Relaxed surfaces of Ti4Sc3N8 (R-3m)

Miller indices refer to the conventional cell with roughly a = 6.1 Å, c = 14.9 Å. A slab's termination, or an adsorbate's site, needn't be the most stable one. Unless it was free, the lattice is the bulk crystal's, which may come from another functional.

A (01-12) slab (24 N, 9 Sc and 12 Ti atoms), relaxed in r2SCAN with the first 15 atoms held:
45
Lattice="6.0692 0 0 0 6.1361 0 0 0 25.8485" pbc="T T F"
N 2.882 0 11.83
N 6.053 0 11.765
Ti 1.417 1.534 11.867
Sc 4.451 1.534 11.867
N 6.02 3.068 11.905
Ti 1.417 4.602 11.867
Sc 4.451 4.602 11.867
N 2.849 3.068 11.97
Sc 2.9 0 14.025
N 1.415 1.649 13.966
Ti 2.9 3.068 14.025
Ti 5.935 3.068 14.025
N 1.415 4.487 13.966
N 4.386 1.649 14.084
N 4.386 4.487 14.084
N 3.089 3.068 7.331
N 5.927 0 7.526
N 3.037 0 7.609
Sc 1.487 1.554 7.56
N 5.941 3.068 7.562
Sc 1.487 4.582 7.56
Ti 4.464 1.567 7.726
Ti 4.464 4.569 7.726
N 4.521 1.435 9.624
N 4.521 4.701 9.624
Ti 2.907 0 9.716
Ti 6.029 0 9.74
N 1.416 1.408 9.701
Sc 6.051 3.068 9.729
N 1.416 4.728 9.701
N 2.93 3.068 16.079
Sc 1.327 1.547 16.163
N 5.837 3.068 16.21
Sc 1.327 4.589 16.163
N 2.874 0 16.265
N 5.793 0 16.291
Ti 4.357 1.57 16.277
Ti 4.357 4.566 16.277
Ti 5.823 0 18.211
N 4.465 1.436 18.219
N 4.465 4.701 18.219
Ti 2.662 0 18.28
N 1.303 1.359 18.339
N 1.303 4.777 18.339
Sc 5.903 3.068 18.43
